Relaxed structures: amorphous Fe76Ni14Hf10

A learned potential made each cell by melting and quenching, and DFT then relaxed it at 0 K.

A cell of the glass, with its volume free (76 Fe, 10 Hf and 14 Ni atoms), relaxed in r2SCAN:
100
Lattice="10.829 0 0 0 10.829 0 0 0 10.829" pbc="T T T"
Ni 1.022 5.676 0.037
Fe 7.118 1.71 0.12
Hf 6.77 7.653 0.132
Fe 2.295 8.099 0.058
Fe 9.303 6.459 0.212
Fe 3.592 6.076 0.349
Ni 3.296 10.403 0.334
Fe 5.721 10.209 0.531
Fe 9.596 3.77 0.748
Fe 0.454 1.726 0.835
Fe 0.201 7.898 1.027
Fe 7.971 10.29 1
Fe 4.573 1.532 1.167
Fe 5.652 5.471 1.286
Fe 4.343 8.113 1.537
Fe 10.369 10.228 1.548
Hf 2.49 3.716 1.556
Ni 7.046 3.369 1.662
Fe 7.934 5.634 1.898
Ni 8.994 1.577 1.957
Fe 2.23 0.949 2.114
Fe 8.683 8.091 2.068
Fe 10.527 5.624 2.267
Ni 1.965 9.364 2.269
Fe 2.024 6.877 2.405
Fe 6.572 1.013 2.542
Ni 4.958 3.513 2.558
Fe 4.333 10.347 2.577
Fe 6.459 9.222 2.712
Fe 0.104 2.824 2.897
Fe 4.11 5.86 3.026
Ni 8.727 3.806 3.16
Ni 6.384 7.004 3.259
Fe 10.66 8.435 3.331
Fe 8.602 10.384 3.389
Fe 4.101 1.69 3.573
Ni 1.594 4.712 3.636
Fe 6.46 4.749 3.933
Hf 0.287 0.183 4.037
Fe 4.075 8.313 4.018
Fe 8.865 6.156 4.064
Ni 2.836 10.702 4.334
Fe 8.494 1.808 4.387
Fe 1.786 2.231 4.556
Fe 0.411 6.585 4.59
Fe 8.264 8.404 4.562
Fe 10.369 4.248 4.736
Fe 6.179 2.52 4.758
Fe 1.859 8.65 4.935
Hf 3.73 3.88 4.971
Fe 2.744 6.372 4.975
Hf 6.253 10.757 4.996
Fe 5.051 6.12 5.401
Fe 5.965 8.305 5.474
Fe 8.175 4.125 5.623
Fe 10.425 8.862 5.727
Fe 10.423 2.062 5.777
Fe 7.298 6.351 5.899
Fe 3.715 1.443 6.029
Ni 1.304 4.672 6.074
Fe 9.028 10.814 6.113
Fe 3.796 9.89 6.302
Ni 1.16 0.065 6.596
Fe 5.857 4.021 6.704
Hf 9.727 6.373 6.804
Fe 3.84 7.629 6.81
Fe 7.941 2.132 6.922
Fe 1.422 7.041 6.896
Fe 7.99 8.716 6.928
Fe 5.688 1.177 7.247
Fe 3.453 5.143 7.336
Fe 9.983 3.663 7.381
Hf 1.719 2.534 7.521
Fe 5.786 9.562 7.519
Fe 6.041 7.115 7.872
Ni 1.945 9.01 7.898
Fe 10.161 1.156 8.035
Fe 7.719 4.808 7.995
Fe 10.071 9.347 8.072
Fe 3.202 0.359 8.249
Fe 4.184 2.881 8.267
Fe 1 5.124 8.355
Fe 6.479 2.863 8.854
Fe 8.313 7.251 8.858
Hf 7.639 10.752 8.903
Fe 2.726 6.688 8.978
Fe 5.197 5.273 9.187
Fe 8.779 2.784 9.324
Ni 9.718 5.094 9.322
Fe 0.224 7.441 9.314
Hf 4.264 8.823 9.376
Fe 5.07 0.945 9.646
Fe 2.78 4.242 9.688
Fe 0.425 3.136 9.788
Hf 1.019 10.35 9.937
Fe 2.737 1.856 10.288
Fe 9.533 0.806 10.409
Fe 7.378 4.686 10.442
Fe 9.35 8.932 10.428
Fe 4.93 3.458 10.724

A cell of the glass, with its volume free (76 Fe, 10 Hf and 14 Ni atoms), relaxed in r2SCAN:
100
Lattice="10.8434 0 0 0 10.8434 0 0 0 10.8434" pbc="T T T"
Fe 8.282 5.539 -0.001
Fe 3.417 9.242 0.144
Fe 3.874 5.317 0.254
Fe 7.339 8.011 0.538
Fe 2.218 7.102 0.649
Fe 7.095 10.813 0.623
Fe 9.315 9.687 0.683
Fe 9.671 3.253 0.792
Fe 4.776 7.522 0.832
Ni 1.779 3.201 0.943
Ni 1.193 9.431 0.932
Fe 10.683 5.439 1.249
Hf 0.431 1.031 1.27
Fe 7.201 2.947 1.387
Fe 6.334 5.601 1.39
Fe 5.156 1.557 1.489
Fe 3.14 0.326 1.569
Fe 5.366 9.741 1.755
Fe 4.484 3.822 1.975
Fe 9.023 7.197 2.044
Ni 8.864 0.926 2.06
Fe 1.971 5.098 2.399
Fe 0.581 7.677 2.388
Fe 8.539 4.723 2.629
Fe 4.113 6.129 2.621
Fe 7.822 9.272 2.586
Fe 0.031 3.52 2.81
Ni 6.015 7.537 2.865
Fe 6.682 0.59 3.049
Hf 3.271 8.643 3.032
Fe 10.233 9.814 2.956
Hf 2.564 2.274 3.427
Fe 1.565 10.568 3.428
Fe 8.194 2.484 3.67
Fe 4.408 0.254 3.8
Fe 5.531 2.617 3.805
Fe 6.174 4.908 3.757
Fe 10.475 5.938 3.775
Fe 10.7 1.438 4.016
Fe 7.838 6.695 4.062
Fe 3.655 4.49 4.31
Ni 2.147 6.599 4.297
Ni 8.534 10.798 4.347
Fe 9.362 8.4 4.744
Fe 0.913 8.595 4.745
Fe 1.269 4.287 4.806
Hf 6.333 9.153 4.855
Fe 9.853 3.744 4.987
Fe 4.552 6.796 4.976
Fe 2.259 0.487 5.582
Fe 6.616 1.148 5.551
Fe 10.683 10.541 5.649
Fe 7.419 3.627 5.734
Fe 4.368 1.843 5.806
Fe 9.032 1.641 5.876
Ni 8.913 5.585 5.943
Ni 6.539 6.165 5.909
Fe 0.346 6.529 6.046
Fe 5.09 4.243 6.141
Fe 4.266 10.254 6.162
Fe 0.559 2.117 6.382
Fe 2.758 5.556 6.357
Ni 2.639 3.137 6.489
Fe 8.05 7.722 6.678
Hf 2.679 8.227 6.657
Fe 8.156 10.192 6.702
Fe 0.748 4.492 7.365
Ni 4.732 6.392 7.444
Fe 9.443 3.422 7.515
Fe 5.802 8.473 7.53
Hf 10.381 8.728 7.564
Fe 1.395 10.754 7.766
Fe 5.885 0.092 7.86
Fe 9.893 0.683 7.923
Fe 7.729 1.711 7.873
Fe 5.515 2.609 7.956
Fe 3.385 1.355 8.065
Hf 7.028 5.002 8.134
Fe 9.604 6.183 8.092
Fe 1.256 6.584 8.433
Fe 3.77 9.766 8.523
Hf 3.602 4.384 8.59
Fe 7.857 7.617 9.047
Hf 0.785 2.407 9.213
Fe 8.097 10.046 9.23
Ni 1.67 8.773 9.343
Fe 3.644 7.267 9.356
Ni 10.277 4.705 9.644
Fe 8.288 3.315 9.726
Fe 10.812 10.401 9.794
Ni 5.844 6.414 9.851
Fe 5.718 9.014 9.912
Fe 6.51 1.744 9.984
Fe 2.253 0.358 10.109
Fe 4.713 0.324 10.267
Fe 1.615 5.021 10.288
Fe 9.027 1.157 10.38
Ni 5.784 3.975 10.452
Hf 10.373 7.511 10.462
Fe 3.676 2.509 10.558

A cell of the glass, with its volume free (76 Fe, 10 Hf and 14 Ni atoms), relaxed in r2SCAN:
100
Lattice="10.835 0 0 0 10.835 0 0 0 10.835" pbc="T T T"
Fe 8.163 1.105 0.106
Fe 10.573 1.709 0.088
Fe 10.088 10.204 0.189
Fe 4.278 4.065 0.252
Fe 7.154 7.075 0.318
Ni 1.1 8.61 0.417
Fe 9.411 7.909 0.549
Fe 5.914 2.456 1.072
Fe 7.821 9.685 1.132
Hf 1.776 4.726 1.225
Fe 9.003 5.629 1.252
Hf 1.725 0.186 1.435
Fe 4.833 6.575 1.354
Fe 3.343 8.547 1.425
Fe 4.524 10.784 1.507
Fe 8.618 3.092 1.616
Fe 6.495 4.904 1.625
Fe 3.226 2.543 1.938
Fe 0.305 6.867 2.013
Fe 5.737 8.867 2.096
Fe 9.62 0.77 2.247
Fe 10.351 9.29 2.435
Fe 7.179 0.836 2.511
Fe 0.538 2.525 2.494
Ni 2.623 6.422 2.747
Fe 7.077 6.977 2.723
Fe 4.303 4.532 2.792
Ni 1.647 8.717 3.074
Ni 10.509 4.686 3.164
Fe 4.869 1.452 3.277
Fe 6.586 3.204 3.275
Fe 8.143 9.13 3.261
Fe 8.172 4.947 3.523
Fe 3.487 10.271 3.569
Ni 9.424 6.976 3.681
Fe 0.485 0.248 4.02
Fe 8.975 2.54 4.024
Fe 2.014 4.079 4.021
Fe 2.497 1.692 4.105
Hf 4.252 7.684 4.067
Fe 5.979 10.14 4.132
Fe 5.9 5.496 4.48
Fe 8.648 0.055 4.676
Hf 0.983 6.802 4.824
Fe 6.675 1.498 4.94
Fe 4.7 3.18 4.882
Fe 10.152 8.998 4.916
Fe 0.452 2.691 5.282
Ni 3.464 5.425 5.315
Hf 7.259 7.96 5.295
Fe 2.088 9.465 5.271
Fe 7.13 3.761 5.58
Fe 4.262 0.662 5.717
Hf 9.505 4.951 5.83
Fe 4.761 9.159 6.206
Ni 10.531 0.251 6.32
Ni 1.907 0.805 6.294
Fe 2.989 2.947 6.435
Ni 6.705 10.598 6.478
Fe 1.417 4.661 6.643
Fe 5.066 6.795 6.583
Ni 9.423 7.455 6.637
Fe 2.706 7.582 6.623
Hf 8.777 1.952 6.711
Ni 7.208 5.961 6.931
Fe 5.128 4.43 6.963
Fe 5.648 2.095 7.118
Fe 0.565 9.045 7.085
Fe 8.715 9.68 7.208
Fe 2.868 9.864 7.618
Fe 0.5 6.559 7.735
Fe 7.374 3.885 8.024
Fe 3.196 5.731 7.963
Fe 6.62 8.243 8.006
Hf 0.816 2.268 8.179
Ni 10.195 4.317 8.156
Fe 3.381 1.205 8.281
Fe 5.193 10.402 8.389
Fe 4.245 8.024 8.528
Fe 7.36 0.762 8.596
Fe 3.618 3.483 8.803
Fe 9.749 0.32 8.851
Fe 1.879 8.05 9.038
Hf 8.714 6.284 9.053
Fe 10.285 8.575 9.124
Fe 8.965 2.67 9.349
Fe 1.538 4.776 9.296
Hf 5.547 5.762 9.374
Fe 1.225 10.615 9.392
Fe 5.873 2.539 9.471
Fe 7.968 9.386 9.656
Fe 3.385 9.858 10.152
Fe 0.294 6.452 10.356
Fe 7.534 4.192 10.49
Fe 6.044 0.107 10.605
Fe 3.898 1.442 10.572
Ni 1.889 2.635 10.605
Ni 3.041 6.673 10.607
Fe 5.393 8.555 10.566
Fe 10.366 4.09 10.714

A cell of the glass, with its volume free (76 Fe, 10 Hf and 14 Ni atoms), relaxed in r2SCAN:
100
Lattice="10.835 0 0 0 10.835 0 0 0 10.835" pbc="T T T"
Hf 6.085 8.467 0.039
Fe 7.015 2.671 0.416
Hf 3.929 6.239 0.511
Fe 1.172 5.324 0.631
Fe 10.364 7.093 0.706
Fe 8.706 9.065 0.745
Fe 4.751 1.817 0.833
Fe 3.178 8.949 0.752
Fe 2.547 0.684 0.906
Fe 2.931 3.578 0.929
Fe 0.438 9.513 1.146
Fe 0.498 3.106 1.19
Fe 8.13 6.796 1.304
Ni 5.245 4.17 1.528
Fe 7.161 0.337 1.592
Fe 4.961 10.363 1.842
Fe 7.55 4.507 1.944
Fe 8.929 2.447 1.996
Fe 0.294 0.917 2.076
Fe 10.02 5.125 2.286
Ni 6.017 6.425 2.273
Fe 4.435 8.07 2.532
Fe 9.199 10.546 2.601
Hf 1.622 7.345 2.688
Fe 6.521 2.415 2.867
Ni 3.752 5.519 2.936
Fe 9.706 8.019 2.945
Fe 7.18 8.772 2.88
Fe 2.725 10.071 2.851
Fe 2.19 1.971 2.951
Fe 1.692 4.538 3.014
Fe 10.659 3.088 3.546
Fe 4.117 3.211 3.456
Fe 8.125 6.186 3.61
Ni 4.5 0.972 3.677
Fe 0.565 9.696 3.679
Fe 6.782 0.153 4.041
Fe 8.322 3.817 4.135
Fe 5.979 4.815 4.1
Fe 4.815 9.44 4.348
Fe 8.709 1.542 4.521
Fe 0.347 1.071 4.597
Fe 4.127 6.896 4.7
Fe 6.355 7.354 4.784
Fe 9.196 9.991 4.921
Hf 10.397 5.448 4.972
Fe 2.684 0.412 5.066
Fe 1.828 3.252 5.065
Ni 6.148 2.277 5.197
Fe 1.976 6.124 5.175
Fe 2.557 8.719 5.161
Fe 8.657 7.704 5.327
Fe 0.181 7.99 5.327
Fe 3.826 4.513 5.452
Ni 6.917 9.453 5.776
Ni 10.483 3.072 6.019
Fe 7.826 5.424 6.02
Fe 5.033 0.155 6.148
Fe 0.81 10.139 6.182
Fe 3.757 2.205 6.387
Fe 5.537 5.827 6.49
Fe 9.865 0.865 6.639
Ni 8.235 3.029 6.565
Fe 4.545 8.441 6.664
Fe 1.383 1.693 7.005
Fe 3.349 6.422 7.109
Fe 5.996 3.567 7.166
Fe 1.315 4.778 7.223
Fe 9.502 9.26 7.239
Hf 7.468 0.676 7.319
Fe 9.709 6.841 7.381
Hf 7.059 7.676 7.582
Fe 3.083 10.557 7.642
Hf 1.421 8.031 7.8
Fe 3.803 4.118 7.882
Fe 9.653 4.508 7.875
Fe 5.154 1.56 8.382
Fe 5.582 9.799 8.361
Fe 0.282 10.789 8.445
Ni 9.961 2.247 8.514
Fe 7.361 5.132 8.484
Fe 5.065 6.211 8.879
Ni 7.567 2.72 8.984
Ni 3.761 8.216 9.199
Fe 8.057 9.468 9.219
Fe 2.494 5.588 9.279
Fe 0.062 6.12 9.305
Hf 2.835 2.089 9.354
Ni 0.799 3.745 9.521
Fe 8.562 7.026 9.734
Fe 10.388 8.791 9.677
Fe 5.172 3.727 9.842
Fe 1.919 9.991 9.855
Fe 6.503 0.487 10.11
Fe 4.233 10.64 10.123
Fe 0.654 1.386 10.356
Hf 9.127 0.781 10.532
Ni 1.63 7.578 10.536
Hf 9.245 4.303 10.629
Ni 6.558 5.602 10.751
